Relaxed structures: P-6m2 WN(10-12) on Im-3m W(110)

4 cells of WN(10-12) on 9 of W(110), with [14-5-3] along [1-12]; the film is strained by +1.8% and −4.0% in the plane and +1.3% along its normal. The learned potential PET-MAD placed the film on the substrate, for up to three pairs of terminations. DFT then relaxed up to 6 Å on each side of the interface, with the rest of the substrate held and the rest of the film rigid, and the same atoms of each slab alone.

The interface (40 N and 94 W atoms), relaxed in r2SCAN+rVV10:
134
Lattice="0 7.7376 0 -8.2069 0 0 0 0 38.4" pbc="T T F"
W -7.294 1.292 6.64
W -4.559 1.292 6.64
W -1.823 1.292 6.64
W -8.206 3.872 6.64
W -5.47 3.872 6.64
W -2.735 3.872 6.64
W -6.382 6.451 6.64
W -3.647 6.451 6.64
W -0.911 6.451 6.64
W -8.206 0.001 8.791
W -5.47 0.001 8.791
W -2.734 0.001 8.791
W -6.382 2.58 8.791
W -3.646 2.58 8.791
W -0.911 2.58 8.791
W -7.294 5.16 8.791
W -4.558 5.16 8.791
W -1.823 5.16 8.791
W -7.295 1.29 11.019
W -4.559 1.29 11.019
W -1.824 1.29 11.019
W -5.471 3.869 11.019
W -2.736 3.869 11.019
W 0 3.869 11.019
W -6.383 6.448 11.019
W -3.647 6.448 11.019
W -0.912 6.448 11.019
W -2.732 0.007 13.242
W -6.377 2.584 13.245
W -0.91 2.584 13.249
W -5.47 0.009 13.25
W -0.005 0.001 13.256
W -3.644 2.583 13.261
W -7.29 5.161 13.253
W -4.552 5.166 13.252
W -1.824 5.157 13.255
W -7.303 1.29 15.462
W -4.544 1.321 15.48
W -1.84 1.264 15.492
W -8.195 3.864 15.476
W -5.462 3.877 15.483
W -2.729 3.858 15.516
W -6.401 6.446 15.477
W -0.913 6.445 15.481
W -3.649 6.453 15.46
W -5.508 0.093 17.61
W -0.904 2.477 17.644
W -6.354 2.635 17.673
W -1.771 5.11 17.682
W -4.558 5.22 17.659
W -2.776 7.693 17.732
W -7.264 5.215 17.786
W -0.005 7.699 17.773
W -3.614 2.626 18.046
W -5.764 4.053 19.828
W -1.925 0.827 19.939
W -7.245 1.341 19.87
W -1.016 3.388 19.984
W -3.143 5.267 19.965
W -5.177 6.92 19.971
N -5.21 1.34 20.892
N -7.3 3.277 20.867
N -1.019 5.335 20.919
N -3.199 7.188 20.871
W -3.689 2.795 21.05
W -7.733 6.701 21.114
N -7.694 0.861 22.104
N -1.569 2.866 22.088
N -3.541 4.741 22.087
N -5.728 6.686 22.094
W -4.199 0.395 22.423
W -6.207 2.346 22.416
W -2.088 6.265 22.414
W -0.06 4.288 22.464
N -4.18 2.351 23.181
N -2.116 0.411 23.336
N -6.214 4.269 23.331
N -0.077 6.226 23.251
W -0.61 1.795 23.592
W -2.6 3.769 23.636
W -4.703 5.657 23.579
W -6.711 7.638 23.656
N -6.754 1.827 24.483
N -0.598 3.745 24.471
N -2.656 5.699 24.469
N -4.708 7.609 24.455
W -3.146 1.327 24.929
W -5.186 3.253 24.913
W -7.241 5.191 24.937
W -1.086 7.127 24.933
N -1.091 1.311 25.747
N -3.143 3.246 25.747
N -5.194 5.18 25.747
N -7.246 7.114 25.747
W -5.693 0.815 26.165
W -7.745 2.749 26.165
W -1.59 4.683 26.165
W -3.641 6.618 26.165
N -3.634 0.828 27
N -5.686 2.763 27
N -7.738 4.697 27
N -1.583 6.631 27
W -0.016 0.341 27.421
W -2.067 2.275 27.421
W -4.119 4.21 27.421
W -6.171 6.144 27.421
N -6.178 0.343 28.297
N -0.023 2.278 28.297
N -2.075 4.212 28.297
N -4.127 6.146 28.297
W -4.659 1.77 28.637
W -6.711 3.705 28.637
W -0.556 5.639 28.637
W -2.607 7.574 28.637
N -2.602 1.787 29.423
N -4.654 3.721 29.423
N -6.705 5.655 29.423
N -0.55 7.59 29.423
W -7.176 1.318 29.989
W -1.021 3.252 29.989
W -3.073 5.186 29.989
W -5.125 7.121 29.989
N -5.169 1.329 30.62
N -7.221 3.263 30.62
N -1.066 5.197 30.62
N -3.118 7.132 30.62
W -1.577 0.773 31.058
W -3.628 2.708 31.058
W -5.68 4.642 31.058
W -7.732 6.577 31.058
N -7.965 0.621 31.796
N -1.81 2.555 31.796
N -3.862 4.489 31.796
N -5.914 6.424 31.796

The strained slab of P-6m2 WN(10-12) alone (40 N and 40 W atoms), relaxed in r2SCAN+rVV10:
80
Lattice="0 7.7376 0 -8.2069 0 0 0 0 25.6" pbc="T T F"
W -7.318 1.366 6.9
W -1.163 3.301 6.9
W -3.214 5.235 6.9
W -5.266 7.169 6.9
N -5.208 1.481 7.583
N -7.26 3.415 7.583
N -1.105 5.349 7.583
N -3.156 7.284 7.583
W -1.691 0.936 7.961
W -3.743 2.871 7.961
W -5.795 4.805 7.961
W -7.846 6.739 7.961
N -7.906 0.913 8.809
N -1.751 2.847 8.809
N -3.803 4.782 8.809
N -5.855 6.716 8.809
W -4.241 0.433 9.211
W -6.292 2.367 9.211
W -0.137 4.302 9.211
W -2.189 6.236 9.211
N -2.202 0.438 10.109
N -4.254 2.372 10.109
N -6.305 4.307 10.109
N -0.15 6.241 10.109
W -0.664 1.869 10.497
W -2.716 3.803 10.497
W -4.768 5.737 10.497
W -6.819 7.672 10.497
N -6.835 1.887 11.255
N -0.68 3.821 11.255
N -2.732 5.756 11.255
N -4.783 7.69 11.255
W -3.2 1.354 11.777
W -5.252 3.288 11.777
W -7.303 5.223 11.777
W -1.148 7.157 11.777
N -1.099 1.356 12.614
N -3.151 3.29 12.614
N -5.203 5.225 12.614
N -7.254 7.159 12.614
W -5.702 0.859 13.032
W -7.753 2.794 13.032
W -1.598 4.728 13.032
W -3.65 6.662 13.032
N -3.643 0.873 13.868
N -5.694 2.807 13.868
N -7.746 4.742 13.868
N -1.591 6.676 13.868
W -0.024 0.386 14.288
W -2.076 2.32 14.288
W -4.127 4.254 14.288
W -6.179 6.189 14.288
N -6.187 0.388 15.164
N -0.031 2.322 15.164
N -2.083 4.257 15.164
N -4.135 6.191 15.164
W -4.667 1.815 15.504
W -6.719 3.75 15.504
W -0.564 5.684 15.504
W -2.616 7.618 15.504
N -2.61 1.831 16.291
N -4.662 3.766 16.291
N -6.713 5.7 16.291
N -0.558 7.635 16.291
W -7.185 1.363 16.856
W -1.03 3.297 16.856
W -3.081 5.231 16.856
W -5.133 7.166 16.856
N -5.178 1.373 17.488
N -7.229 3.308 17.488
N -1.074 5.242 17.488
N -3.126 7.177 17.488
W -1.585 0.818 17.925
W -3.637 2.752 17.925
W -5.689 4.687 17.925
W -7.74 6.621 17.925
N -7.974 0.665 18.663
N -1.819 2.6 18.663
N -3.87 4.534 18.663
N -5.922 6.469 18.663
